Relaxed structures from a DFT study of the gas-phase silylation ScCl3 + SiHCl3 → Sc(SiCl3)Cl2 + HCl

They can include metastable forms and fragments. Learned potentials proposed many of the starting structures.

The reactants' complex (6 Cl, 1 H, 1 Sc and 1 Si atoms, singlet), relaxed in ωB97X-D3(BJ):
9
pbc="F F F"
Sc 1.448 -0.955 -0.814
Cl 3.143 -0.157 0.481
Cl -0.067 -2.368 0.178
Cl 1.897 -1.275 -3.023
Cl -2.426 2.554 0.8
Si -1.387 0.832 0.689
H -2.27 -0.316 0.507
Cl -0.219 1.03 -1.049
Cl -0.119 0.655 2.231
